Relaxed structures: Im-3m Na(110) on P-4m2 AlInP2(100) [zincblende (110)]

11 cells of Na(110) on 6 of AlInP2(100), with [1-13] along [011]; the film is strained by +0.4% and −0.1% in the plane and +0.0% along its normal. The learned potential PET-MAD placed the film on the substrate, for up to three pairs of terminations. DFT then relaxed up to 6 Å on each side of the interface, with the rest of the substrate held and the rest of the film rigid, and the same atoms of each slab alone.

The interface (Al30In30Na44P60), relaxed in r2SCAN+rVV10:
164
Lattice="3.9996 5.688 0 -15.9985 11.3759 0 0 0 43.2" pbc="T T F"
P -2.005 3.938 6.945
P 1.995 3.938 6.945
P -10.004 9.625 6.945
P -6.004 9.625 6.945
P -2.005 9.625 6.945
P -10.004 15.313 6.945
In -4.005 5.266 7.528
In -0.006 5.266 7.528
In -12.005 10.954 7.528
In -8.005 10.954 7.528
In -4.005 10.954 7.528
In -12.005 16.642 7.528
Al -1.999 2.82 9.034
Al -9.998 8.508 9.034
Al -5.999 8.508 9.034
Al -1.999 8.508 9.034
Al -13.998 14.196 9.034
Al -9.998 14.196 9.034
P 0 1.528 9.083
P -8 7.216 9.083
P -4 7.216 9.083
P 0 7.216 9.083
P -11.999 12.904 9.083
P -8 12.904 9.083
P -1.998 4.105 11.076
P 2.001 4.105 11.076
In -3.997 5.67 11.124
In 0.002 5.67 11.124
P -9.998 9.793 11.076
P -5.998 9.793 11.076
P -1.999 9.793 11.076
In -11.996 11.358 11.124
In -7.997 11.358 11.124
In -3.997 11.358 11.124
P -9.998 15.481 11.076
In -11.996 17.046 11.124
P 0 1.55 13.092
Al -2 2.844 13.092
Al 2 2.844 13.092
P -7.999 7.238 13.092
P -4 7.238 13.092
P 0 7.238 13.092
Al -9.999 8.532 13.092
Al -5.999 8.532 13.092
Al -2 8.532 13.092
P -11.999 12.925 13.092
P -7.999 12.925 13.092
Al -9.999 14.22 13.092
In 0 0 15.091
P -2 4.138 15.091
P 2 4.138 15.091
In -7.999 5.688 15.091
In -4 5.688 15.091
In 0 5.688 15.091
P -9.999 9.826 15.091
P -5.999 9.826 15.091
P -2 9.826 15.091
In -11.999 11.376 15.091
In -7.999 11.376 15.091
P -9.999 15.514 15.091
P 0 1.55 17.091
Al -2 2.844 17.091
Al 2 2.844 17.091
P -7.999 7.238 17.091
P -4 7.238 17.091
P 0 7.238 17.091
Al -9.999 8.532 17.091
Al -5.999 8.532 17.091
Al -2 8.532 17.091
P -11.999 12.925 17.091
P -7.999 12.925 17.091
Al -9.999 14.22 17.091
In 0 0 19.091
P -2 4.138 19.091
P 2 4.138 19.091
In -7.999 5.688 19.091
In -4 5.688 19.091
In 0 5.688 19.091
P -9.999 9.826 19.091
P -5.999 9.826 19.091
P -2 9.826 19.091
In -11.999 11.376 19.091
In -7.999 11.376 19.091
P -9.999 15.514 19.091
P 0.007 1.533 21.114
Al -1.986 2.835 21.062
Al 1.998 2.84 21.052
P -8.005 7.211 21.13
P -4.013 7.21 21.127
P -0.001 7.249 21.1
Al -10.008 8.518 21.091
Al -6.012 8.522 21.093
Al -2.017 8.523 21.078
P -11.999 12.93 21.106
P -7.996 12.89 21.124
Al -9.979 14.204 21.078
P -1.981 4.158 23.007
P 1.978 4.229 23.001
In -4.019 5.657 23.148
P -10.014 9.814 23.082
P -5.999 9.794 23.087
P -2.038 9.794 23.096
In -15.94 11.371 23.145
In -11.995 11.382 23.12
P -9.973 15.491 23.061
In -0.038 5.781 23.164
In -8.003 11.356 23.167
In -4.042 11.397 23.197
Al -14.024 13.9 24.556
Al -2.006 8.132 24.766
Al -1.925 2.892 24.996
Al -10.061 8.518 25.095
Al -5.997 8.532 25.121
Al -9.956 14.295 25.134
P 0.025 1.482 25.244
P -8.022 7.197 25.249
P -8.031 12.812 25.237
P -12.022 12.948 25.206
P -4.03 7.045 25.311
P 0.08 7.215 25.31
Na -10.164 11.375 26.601
Na -5.942 11.34 26.661
Na -13.915 11.378 26.696
Na -3.844 4.364 26.824
Na -0.46 4.944 26.948
Na -6.291 6.364 27.358
Na -12.234 14.725 27.445
Na -8.162 9.022 27.514
Na -1.614 1.411 27.596
Na -3.701 8.716 27.583
Na -8.064 14.173 27.679
Na -0.228 7.868 30.109
Na -3.424 6.251 30.294
Na -14.291 12.615 30.262
Na -0.888 3.718 30.37
Na -9.178 7.335 30.4
Na -5.88 8.919 30.368
Na -11.514 10.254 30.425
Na -8.306 11.527 30.352
Na -10.741 14.147 30.45
Na -6.617 4.794 30.483
Na 2.413 5.181 30.458
Na -1.136 1.7 33.335
Na 2.136 3.251 33.335
Na -3.681 4.285 33.335
Na -0.409 5.836 33.335
Na -6.227 6.871 33.335
Na -2.954 8.422 33.335
Na -8.772 9.456 33.335
Na -14.589 10.49 33.335
Na -5.499 11.007 33.335
Na -11.317 12.041 33.335
Na -8.045 13.593 33.335
Na -0.772 3.772 36.291
Na -6.59 4.806 36.291
Na 2.5 5.323 36.291
Na -3.318 6.357 36.291
Na -9.135 7.392 36.291
Na -0.045 7.909 36.291
Na -5.863 8.943 36.291
Na -11.68 9.977 36.291
Na -8.408 11.528 36.291
Na -14.226 12.563 36.291
Na -10.953 14.114 36.291

The strained slab of Im-3m Na(110) alone (Na44), relaxed in r2SCAN+rVV10:
44
Lattice="3.9996 5.688 0 -15.9985 11.3759 0 0 0 22.4" pbc="T T F"
Na -1.054 1.727 6.79
Na 2.255 3.208 6.814
Na -3.622 4.281 6.817
Na -0.28 5.812 6.788
Na -6.121 6.896 6.805
Na -2.857 8.408 6.821
Na -8.684 9.461 6.835
Na -14.526 10.471 6.795
Na -5.374 10.996 6.814
Na -11.25 11.996 6.791
Na -7.972 13.564 6.773
Na -0.733 3.763 9.7
Na -6.554 4.808 9.714
Na 2.528 5.339 9.713
Na -3.292 6.36 9.727
Na -9.111 7.374 9.722
Na -0.044 7.905 9.727
Na -5.842 8.945 9.732
Na -11.665 9.948 9.721
Na -8.392 11.525 9.73
Na -14.183 12.557 9.725
Na -10.955 14.108 9.688
Na -1.131 1.707 12.671
Na 2.142 3.259 12.671
Na -3.676 4.293 12.671
Na -0.404 5.844 12.671
Na -6.221 6.878 12.671
Na -2.949 8.43 12.671
Na -8.766 9.464 12.671
Na -14.584 10.498 12.671
Na -5.494 11.015 12.671
Na -11.312 12.049 12.671
Na -8.039 13.6 12.671
Na -0.767 3.78 15.627
Na -6.585 4.814 15.627
Na 2.505 5.331 15.627
Na -3.312 6.365 15.627
Na -9.13 7.399 15.627
Na -0.04 7.917 15.627
Na -5.857 8.951 15.627
Na -11.675 9.985 15.627
Na -8.403 11.536 15.627
Na -14.22 12.57 15.627
Na -10.948 14.122 15.627
